Relaxed structures from a DFT study of Si on Ga's site at the threading screw (c-type) dislocation in GaN (P63mc)

They can include metastable forms and reference structures, such as a clean host or a free molecule. Learned potentials proposed many of the starting structures, and made any amorphous part.

The defect in the dipole's cell (Ga335N336Si, charge -1), relaxed in r2SCAN:
672
Lattice="17.5781 -19.2567 2.5678 20.6375 19.2567 -2.5087 0 0 10.3674" pbc="T T T"
N 15.378 13.309 -1.386
N 16.964 10.541 -1.335
N 23.314 10.561 -1.302
N 24.9 13.323 -1.291
N 20.139 10.553 -1.241
N 18.55 13.314 -1.187
N 21.726 13.322 -1.16
N 23.301 16.09 -0.991
Ga 13.748 8.71 -0.912
Ga 26.525 8.714 -0.889
N 20.126 16.083 -0.949
Ga 15.344 11.463 -0.795
Ga 15.341 5.956 -0.655
Ga 24.924 5.977 -0.678
Ga 16.939 8.709 -0.681
Ga 23.33 8.722 -0.667
Ga 24.929 11.468 -0.732
Ga 20.135 8.716 -0.597
Ga 18.537 11.461 -0.616
Ga 21.733 11.467 -0.596
Ga 16.936 14.213 -0.572
Ga 18.538 5.965 -0.508
Ga 21.733 5.972 -0.514
Ga 20.132 14.212 -0.46
Ga 23.327 14.217 -0.509
Ga 23.331 3.231 -0.357
N 4.259 3.244 -0.251
Ga 16.948 3.216 -0.326
Ga 20.14 3.223 -0.281
Ga 18.524 16.956 -0.244
Ga 21.713 16.963 -0.226
Ga 12.194 0.464 0.023
Ga 15.376 0.468 -0.007
Ga 18.556 0.471 0.005
Ga 21.729 0.48 0.011
N 32.821 3.205 0.005
N 7.5 3.235 0.059
N 9.265 0.39 0.235
Ga 2.644 2.289 0.231
Ga 23.37 -2.264 0.378
Ga 5.835 2.289 0.353
Ga 34.47 2.257 0.382
N 28.246 -3.163 0.49
Ga 13.819 -2.286 0.482
N 9.054 5.959 0.504
N 31.233 5.954 0.478
Ga 26.553 -2.235 0.595
N 29.581 3.211 0.634
Ga 31.253 2.315 0.71
N 10.62 8.716 0.7
N 29.658 8.721 0.737
Ga 24.974 -5.008 0.786
N 8.949 -3.152 0.777
N 10.739 3.221 0.81
N 7.432 -5.933 0.92
Ga 12.24 -5.03 0.908
Ga 10.633 -2.248 0.939
Ga 9.053 2.388 0.874
Ga 7.398 5.038 0.873
Ga 32.876 5.014 0.859
N 28.065 5.956 0.929
N 12.22 5.954 0.975
N 13.791 8.707 1.044
Ga 10.649 -7.781 1.142
Ga 26.568 -7.766 1.085
N 26.487 8.724 1.067
Ga 28.144 -4.973 1.198
N 31.384 -3.158 1.158
Ga 8.987 7.79 1.152
N 15.391 11.449 1.158
N 24.903 11.491 1.224
N 5.819 -3.169 1.316
N 26.482 3.166 1.32
Ga 29.705 5.007 1.318
N 15.367 5.927 1.302
N 24.899 5.951 1.276
N 16.962 8.692 1.274
N 23.313 8.718 1.287
N 18.556 11.464 1.337
Ga 9.064 -4.992 1.363
N 13.795 3.143 1.441
Ga 10.582 5.032 1.393
N 18.546 5.936 1.447
N 21.725 5.946 1.441
N 20.137 8.706 1.357
N 21.728 11.478 1.357
N 16.985 14.225 1.382
N 23.316 14.249 1.445
Ga 7.479 -7.781 1.498
Ga 29.737 -7.772 1.452
N 34.528 -3.168 1.515
Ga 29.735 -2.194 1.54
Ga 12.162 7.797 1.54
Ga 28.113 7.787 1.545
N 20.146 14.235 1.493
N 28.267 0.335 1.609
N 16.963 3.169 1.631
N 23.324 3.177 1.603
Ga 31.325 -5.022 1.693
N 7.167 -0.376 1.663
N 20.143 3.179 1.675
Ga 13.754 10.548 1.652
Ga 26.524 10.554 1.716
N 18.566 16.994 1.708
N 21.729 17.001 1.728
Ga 5.88 -5.038 1.785
N 4.174 -0.393 1.806
Ga 28.107 2.258 1.809
Ga 26.525 5.035 1.811
Ga 15.344 7.79 1.843
Ga 24.93 7.8 1.847
Ga 15.37 13.267 1.846
Ga 7.401 -2.257 1.89
N 1.038 -0.411 1.852
N 32.893 -0.374 1.855
N 36.086 -0.412 1.914
N 15.403 0.397 1.949
N 24.957 0.406 1.919
Ga 13.748 5.034 1.871
Ga 16.95 10.532 1.895
Ga 23.336 10.553 1.926
Ga 24.934 13.31 1.937
N 29.553 -0.285 2.028
N 12.246 0.293 1.978
N 18.573 0.419 1.959
N 21.756 0.422 1.965
Ga 18.542 7.792 1.998
Ga 21.738 7.799 2
Ga 20.142 10.544 1.989
Ga 18.548 13.287 2.041
Ga 12.227 2.223 2.057
Ga 16.945 5.045 2.098
Ga 23.335 5.049 2.078
Ga 21.739 13.298 2.069
N 18.623 -16.021 2.249
Ga 4.256 -2.283 2.188
Ga 32.908 -2.292 2.154
N 2.63 2.352 2.186
Ga 20.141 5.05 2.16
Ga 23.333 16.053 2.236
N 15.411 -16.03 2.304
N 17.006 -2.339 2.277
N 20.196 -2.33 2.258
N 23.403 -2.331 2.335
Ga 8.807 0.344 2.308
Ga 15.375 2.29 2.319
Ga 24.937 2.3 2.271
N 34.453 2.349 2.337
N 5.812 2.381 2.302
Ga 20.141 16.04 2.279
N 13.83 -2.363 2.433
Ga 18.557 2.3 2.395
Ga 21.746 2.305 2.389
N 17.009 -13.291 2.504
N 20.219 -13.283 2.511
N 18.605 -5.075 2.484
N 21.804 -5.067 2.533
N 18.61 -10.55 2.607
N 17.007 -7.817 2.631
N 20.209 -7.809 2.618
N 15.412 -5.085 2.584
N 26.647 -2.374 2.562
Ga 2.612 0.462 2.588
Ga 5.724 0.474 2.584
N 13.797 -13.298 2.657
N 23.431 -13.283 2.692
N 15.404 -10.558 2.686
N 21.817 -10.544 2.685
N 25.005 -5.051 2.741
Ga 16.995 -0.454 2.698
Ga 20.171 -0.447 2.698
Ga 23.362 -0.436 2.718
Ga 26.565 -0.448 2.695
Ga 34.497 0.446 2.67
Ga 31.364 0.529 2.672
Ga 37.67 0.453 2.662
N 31.239 2.417 2.659
Ga 17.028 -16.974 2.8
N 13.81 -7.823 2.796
N 23.412 -7.8 2.757
Ga 13.839 -0.46 2.753
N 8.966 2.271 2.828
N 7.426 5.065 2.827
N 32.851 5.067 2.813
N 12.2 -10.548 2.911
N 25.019 -10.542 2.919
N 12.229 -5.096 2.86
N 10.678 -2.424 2.898
N 26.604 -7.786 3.042
Ga 18.608 -3.203 2.976
Ga 21.797 -3.189 3.012
Ga 4.21 3.215 2.975
Ga 15.424 -14.232 3.127
Ga 18.615 -14.221 3.06
Ga 21.8 -14.216 3.147
N 10.609 -7.78 3.099
Ga 15.437 -3.214 3.066
Ga 10.716 -0.537 3.107
N 9.033 7.775 3.111
Ga 17.018 -11.474 3.239
Ga 20.205 -11.464 3.241
Ga 17.023 -5.965 3.204
Ga 20.204 -5.952 3.182
N 28.207 -5.046 3.161
Ga 25.004 -3.158 3.19
Ga 32.876 3.186 3.248
Ga 15.428 -8.727 3.343
Ga 18.612 -8.714 3.258
Ga 21.797 -8.704 3.324
Ga 23.389 -5.937 3.312
N 9.012 -4.997 3.324
Ga 7.382 3.184 3.271
N 29.627 5.016 3.281
Ga 13.828 -11.479 3.39
Ga 23.388 -11.46 3.404
N 29.787 -7.786 3.41
Ga 13.85 -5.982 3.384
Ga 12.3 -3.246 3.364
N 10.627 4.977 3.355
Ga 24.978 -8.699 3.541
N 7.435 -7.762 3.456
N 29.939 -2.45 3.496
N 12.202 7.761 3.499
N 28.067 7.787 3.501
Ga 12.237 -8.717 3.571
Ga 26.559 -5.933 3.612
N 31.419 -5.073 3.643
N 13.789 10.538 3.609
Ga 10.649 -11.483 3.683
Ga 10.655 -5.944 3.727
N 5.85 -4.986 3.743
Ga 28.203 -3.208 3.721
Ga 8.981 5.935 3.729
Ga 31.28 5.924 3.707
N 26.49 10.557 3.672
N 7.434 -2.174 3.848
N 27.931 2.223 3.757
N 13.791 4.991 3.829
N 26.453 5.033 3.765
N 15.372 7.77 3.798
N 24.893 7.799 3.8
N 16.967 10.536 3.849
N 15.391 13.297 3.799
Ga 9.063 -8.708 3.902
Ga 28.15 -8.699 3.874
Ga 29.579 3.185 3.9
Ga 10.573 8.713 3.927
N 20.142 10.55 3.942
N 23.315 10.559 3.88
N 24.902 13.322 3.892
Ga 29.749 -5.952 4.044
Ga 9.082 -3.172 3.981
N 12.238 2.179 4.002
Ga 10.565 3.145 4.002
N 23.297 5.033 4.031
N 18.549 7.782 3.951
N 21.723 7.792 3.953
Ga 29.701 8.705 3.963
N 18.559 13.307 3.995
N 21.731 13.319 4.023
Ga 7.481 -5.94 4.147
N 33.006 -2.269 4.098
N 4.265 -2.235 4.143
Ga 29.685 -0.649 4.125
N 16.958 5.016 4.053
N 20.13 5.028 4.113
N 24.855 2.261 4.222
Ga 12.152 5.941 4.202
Ga 28.097 5.956 4.159
N 20.143 16.076 4.234
N 23.309 16.087 4.192
N 15.372 2.249 4.272
N 18.543 2.265 4.349
N 21.707 2.272 4.341
Ga 13.747 8.709 4.271
Ga 26.521 8.717 4.296
Ga 31.393 -3.283 4.409
Ga 15.348 11.456 4.389
Ga 5.903 -3.182 4.541
N 2.663 0.503 4.539
N 5.86 0.537 4.516
Ga 15.339 5.956 4.528
Ga 24.917 5.976 4.504
Ga 16.94 8.706 4.504
Ga 23.329 8.722 4.516
Ga 24.929 11.468 4.452
N 26.283 -0.583 4.601
N 20.124 -0.489 4.648
N 31.32 0.39 4.63
N 34.534 0.492 4.611
N 37.7 0.495 4.612
Ga 26.495 3.228 4.57
Ga 20.135 8.714 4.587
Ga 18.54 11.457 4.567
Ga 21.735 11.465 4.587
Ga 16.948 14.203 4.613
Ga 34.539 -3.229 4.745
N 13.766 -0.512 4.709
N 16.957 -0.494 4.652
N 23.261 -0.493 4.661
Ga 13.737 3.205 4.663
Ga 18.536 5.965 4.676
Ga 21.73 5.972 4.67
Ga 20.137 14.207 4.723
Ga 23.33 14.216 4.674
N 17.017 -16.916 4.756
Ga 23.315 3.23 4.834
N 18.584 -3.233 4.931
Ga 7.513 -0.405 4.901
N 4.26 3.244 4.932
Ga 16.943 3.216 4.858
Ga 20.132 3.224 4.904
Ga 18.546 16.952 4.936
N 18.611 -14.174 5.014
N 15.382 -3.238 5.022
N 21.785 -3.231 4.967
Ga 4.271 -0.451 5.039
Ga 27.88 0.419 4.982
Ga 21.723 16.961 4.957
N 15.411 -14.183 5.082
N 21.808 -14.164 5.101
N 20.203 -5.969 5.136
N 25.001 -3.233 5.149
Ga 1.076 -0.462 5.079
Ga 32.929 -0.498 5.056
Ga 36.111 -0.471 5.136
N 10.465 -0.407 5.087
N 17.008 -11.445 5.192
N 20.211 -11.438 5.194
N 18.607 -8.707 5.211
N 16.998 -5.974 5.158
Ga 12.193 0.463 5.206
Ga 15.372 0.468 5.176
Ga 18.547 0.47 5.186
Ga 21.707 0.477 5.19
Ga 24.849 0.48 5.171
N 7.501 3.236 5.242
N 32.803 3.185 5.203
N 13.805 -11.451 5.345
N 15.402 -8.712 5.297
N 21.813 -8.705 5.278
N 13.791 -5.972 5.34
N 23.411 -5.967 5.268
N 12.162 -3.213 5.327
N 23.415 -11.443 5.358
N 9.266 0.39 5.418
Ga 2.644 2.289 5.413
Ga 15.423 -16.064 5.531
Ga 18.61 -16.05 5.477
N 12.197 -8.713 5.528
N 25.02 -8.707 5.498
Ga 16.996 -2.287 5.506
Ga 20.181 -2.282 5.485
Ga 5.836 2.289 5.536
N 10.606 -11.478 5.641
N 26.627 -5.939 5.573
Ga 23.368 -2.265 5.557
Ga 34.465 2.255 5.564
Ga 17.015 -13.306 5.732
Ga 20.199 -13.295 5.74
N 10.59 -5.944 5.686
Ga 18.603 -5.039 5.713
N 28.284 -3.131 5.694
Ga 13.818 -2.287 5.665
N 31.225 5.945 5.664
N 9.054 5.959 5.688
Ga 18.608 -10.547 5.837
N 28.199 -8.716 5.832
Ga 20.201 -7.789 5.847
Ga 15.42 -5.044 5.814
Ga 21.79 -5.03 5.761
Ga 26.555 -2.236 5.792
Ga 31.21 2.188 5.846
N 29.552 3.172 5.846
Ga 13.832 -13.311 5.884
Ga 23.382 -13.295 5.918
Ga 15.422 -10.555 5.915
Ga 21.795 -10.54 5.914
N 9.021 -8.71 5.858
Ga 17.014 -7.797 5.861
N 10.619 8.717 5.884
N 29.659 8.723 5.92
Ga 13.829 -7.801 6.026
Ga 23.388 -7.782 5.986
N 29.795 -5.941 6.001
Ga 24.972 -5.015 5.969
N 8.95 -3.153 5.96
N 10.738 3.222 5.993
Ga 32.864 4.993 6.034
Ga 12.234 -10.56 6.139
Ga 24.982 -10.541 6.146
N 7.433 -5.934 6.103
Ga 12.24 -5.03 6.092
Ga 10.633 -2.248 6.122
Ga 9.053 2.389 6.057
Ga 7.398 5.038 6.057
N 28.062 5.964 6.114
N 12.219 5.955 6.159
N 13.788 8.711 6.227
Ga 10.649 -7.782 6.326
Ga 26.571 -7.763 6.268
Ga 8.987 7.79 6.336
N 26.486 8.729 6.253
N 15.386 11.455 6.343
Ga 28.16 -4.962 6.378
N 31.427 -3.184 6.353
N 24.902 11.494 6.408
Ga 9.064 -4.993 6.547
N 5.823 -3.17 6.5
N 26.424 3.256 6.519
Ga 29.696 4.984 6.495
N 15.364 5.93 6.485
N 24.876 5.983 6.458
N 16.958 8.696 6.458
N 20.133 8.71 6.541
N 23.304 8.73 6.47
N 18.553 11.466 6.521
N 21.724 11.483 6.541
Ga 29.738 -7.773 6.637
N 13.791 3.144 6.625
Ga 10.582 5.032 6.577
N 18.541 5.94 6.63
N 21.715 5.954 6.624
N 16.979 14.222 6.567
N 23.314 14.251 6.63
Ga 7.479 -7.781 6.682
N 34.56 -3.186 6.699
Ga 29.838 -2.158 6.742
Ga 12.161 7.798 6.724
Ga 28.116 7.791 6.729
N 20.141 14.237 6.678
N 7.17 -0.376 6.846
N 27.628 0.507 6.791
N 16.956 3.172 6.815
N 23.293 3.194 6.788
Ga 13.75 10.552 6.836
Ga 31.339 -5.036 6.876
N 20.128 3.185 6.859
Ga 26.524 10.558 6.9
N 18.555 16.994 6.892
N 21.723 17.001 6.912
Ga 5.881 -5.038 6.969
N 1.067 -0.414 7.033
N 4.185 -0.394 6.988
N 33.122 -0.395 7
Ga 28.003 2.256 7.043
Ga 26.502 5.084 6.999
Ga 15.341 7.792 7.026
Ga 24.92 7.819 7.032
Ga 15.358 13.275 7.029
Ga 7.403 -2.257 7.073
N 36.164 -0.419 7.093
N 15.393 0.398 7.132
N 18.547 0.421 7.141
N 21.688 0.427 7.145
N 24.782 0.408 7.12
Ga 13.747 5.035 7.055
Ga 16.945 10.536 7.079
Ga 23.331 10.561 7.111
Ga 24.932 13.313 7.121
N 12.242 0.294 7.162
Ga 12.225 2.223 7.24
Ga 18.539 7.796 7.182
Ga 21.733 7.805 7.184
Ga 20.139 10.547 7.173
Ga 18.544 13.287 7.226
Ga 32.954 -2.288 7.327
N 30.136 -0.369 7.3
Ga 16.942 5.047 7.282
Ga 20.136 5.054 7.344
Ga 23.326 5.06 7.261
Ga 21.736 13.302 7.253
N 18.625 -16.021 7.432
Ga 4.261 -2.283 7.371
N 20.179 -2.332 7.442
Ga 24.911 2.304 7.429
N 2.639 2.353 7.37
Ga 23.329 16.054 7.42
N 15.41 -16.031 7.487
N 16.998 -2.34 7.461
N 23.364 -2.337 7.517
Ga 8.809 0.345 7.491
Ga 15.371 2.291 7.503
N 34.495 2.349 7.526
N 5.816 2.381 7.486
Ga 20.134 16.042 7.462
N 13.826 -2.363 7.617
Ga 18.548 2.302 7.578
Ga 21.729 2.307 7.57
N 17.007 -13.292 7.687
N 20.219 -13.283 7.694
N 18.6 -5.078 7.668
N 21.795 -5.075 7.716
N 13.79 -13.305 7.841
N 18.608 -10.552 7.791
N 17.005 -7.82 7.814
N 20.207 -7.813 7.801
N 15.409 -5.086 7.768
N 26.581 -2.343 7.766
Ga 2.629 0.463 7.772
Ga 5.731 0.474 7.768
Ga 31.672 0.528 7.839
Ga 37.714 0.455 7.848
N 31.316 2.4 7.831
N 23.431 -13.283 7.875
N 15.401 -10.561 7.869
N 21.816 -10.546 7.869
N 23.408 -7.804 7.941
N 24.992 -5.06 7.924
Ga 13.834 -0.46 7.937
Ga 16.981 -0.455 7.883
Ga 20.134 -0.449 7.884
Ga 23.268 -0.442 7.907
Ga 26.423 -0.399 7.882
Ga 34.614 0.448 7.866
Ga 17.028 -16.974 7.981
N 13.808 -7.825 7.98
N 12.228 -5.096 8.044
N 8.969 2.272 8.012
N 7.428 5.065 8.011
N 32.868 5.088 7.991
N 12.197 -10.551 8.096
N 25.018 -10.542 8.103
N 10.677 -2.424 8.083
Ga 18.614 -14.221 8.242
N 26.602 -7.785 8.225
Ga 15.432 -3.216 8.25
Ga 18.598 -3.207 8.16
Ga 21.775 -3.2 8.194
Ga 4.215 3.217 8.159
Ga 15.421 -14.233 8.308
Ga 21.8 -14.216 8.33
N 10.609 -7.779 8.283
N 28.195 -5.03 8.336
Ga 10.715 -0.537 8.293
N 9.034 7.775 8.294
Ga 17.017 -11.476 8.422
Ga 20.204 -11.465 8.424
Ga 18.61 -8.717 8.441
Ga 17.019 -5.968 8.387
Ga 20.198 -5.957 8.366
Ga 24.962 -3.169 8.361
Ga 32.916 3.212 8.404
Ga 15.426 -8.729 8.526
Ga 21.795 -8.707 8.508
Ga 23.38 -5.944 8.496
N 9.011 -4.997 8.508
Ga 12.297 -3.247 8.548
Ga 7.384 3.185 8.455
N 10.628 4.977 8.539
N 29.649 5.009 8.455
Ga 13.825 -11.484 8.572
Ga 23.388 -11.46 8.587
N 7.436 -7.76 8.64
N 29.782 -7.778 8.594
Ga 13.848 -5.983 8.567
Ga 24.976 -8.7 8.724
N 12.203 7.762 8.683
N 28.072 7.782 8.686
Ga 12.235 -8.719 8.755
Ga 26.553 -5.931 8.791
N 31.402 -5.059 8.827
N 29.861 -2.413 8.767
N 13.788 10.539 8.792
Ga 10.646 -11.49 8.866
Ga 10.654 -5.944 8.911
N 5.849 -4.984 8.927
Ga 28.132 -3.19 8.889
Ga 8.982 5.935 8.912
Ga 31.291 5.929 8.883
N 26.49 10.556 8.856
N 7.433 -2.174 9.032
Si 29.877 -0.649 8.979
N 27.997 2.249 8.997
Ga 29.672 3.163 9.03
N 13.792 4.991 9.013
N 26.463 5.042 8.957
N 15.373 7.771 8.982
N 24.894 7.801 8.987
Ga 9.064 -8.708 9.085
Ga 28.148 -8.697 9.058
N 18.549 7.783 9.135
N 21.723 7.794 9.137
Ga 10.573 8.713 9.111
Ga 29.703 8.705 9.147
Ga 29.734 -5.941 9.227
Ga 9.08 -3.172 9.165
N 12.24 2.179 9.186
Ga 10.567 3.145 9.187
N 16.961 5.016 9.237
N 23.302 5.037 9.216
Ga 7.48 -5.939 9.331
N 32.989 -2.281 9.274
N 4.262 -2.234 9.328
N 20.133 5.028 9.298
Ga 28.116 5.946 9.339
N 24.877 2.276 9.39
Ga 12.153 5.942 9.386
N 15.376 2.249 9.457
N 18.549 2.265 9.533
N 21.72 2.273 9.526
Ga 31.37 -3.275 9.593
Ga 5.901 -3.181 9.725
N 2.658 0.503 9.725
N 5.857 0.537 9.7
Ga 26.519 3.231 9.732
N 16.963 -0.493 9.838
N 20.14 -0.486 9.838
N 31.243 0.258 9.773
N 34.497 0.478 9.821
N 37.687 0.492 9.802
Ga 13.74 3.205 9.847
N 17.036 -16.914 9.939
Ga 34.527 -3.232 9.923
N 13.769 -0.511 9.893
N 23.3 -0.485 9.861
N 26.424 -0.482 9.861
Ga 28.106 0.423 9.97
N 18.586 -3.231 10.115
Ga 7.511 -0.406 10.086
N 18.617 -14.171 10.197
N 15.383 -3.237 10.206
N 21.788 -3.227 10.152
Ga 4.268 -0.451 10.224
N 15.421 -14.174 10.264
N 21.811 -14.163 10.284
N 16.999 -5.972 10.341
N 20.204 -5.967 10.32
N 25.001 -3.22 10.324
Ga 1.069 -0.463 10.266
Ga 32.89 -0.526 10.26
Ga 36.096 -0.477 10.329
N 10.465 -0.407 10.272
Ga 24.892 0.506 10.328
N 17.011 -11.441 10.375
N 20.213 -11.436 10.378
N 18.608 -8.705 10.394
N 13.81 -11.443 10.527
N 23.416 -11.443 10.542
N 15.404 -8.708 10.48
N 21.814 -8.702 10.463
N 13.792 -5.97 10.524
N 23.413 -5.962 10.453
N 12.163 -3.212 10.511
Ga 15.449 -16.051 10.714
Ga 18.622 -16.046 10.661
N 12.198 -8.71 10.711
N 25.018 -8.709 10.681
Ga 16.998 -2.286 10.69
Ga 20.183 -2.28 10.67
N 10.61 -11.474 10.823
N 26.62 -5.945 10.752
Ga 17.023 -13.3 10.916
Ga 20.203 -13.292 10.924
N 10.59 -5.943 10.87
Ga 18.604 -5.037 10.898
Ga 21.791 -5.028 10.947
Ga 18.61 -10.544 11.021
N 9.021 -8.709 11.042
N 28.198 -8.716 11.016
Ga 17.016 -7.794 11.045
Ga 20.202 -7.787 11.032
Ga 15.42 -5.043 10.998
Ga 13.844 -13.3 11.065
Ga 23.384 -13.294 11.102
Ga 15.426 -10.55 11.099
Ga 21.796 -10.538 11.098
Ga 13.83 -7.799 11.209
Ga 23.389 -7.779 11.17
N 29.787 -5.939 11.185
Ga 12.237 -10.556 11.321
Ga 24.982 -10.542 11.33
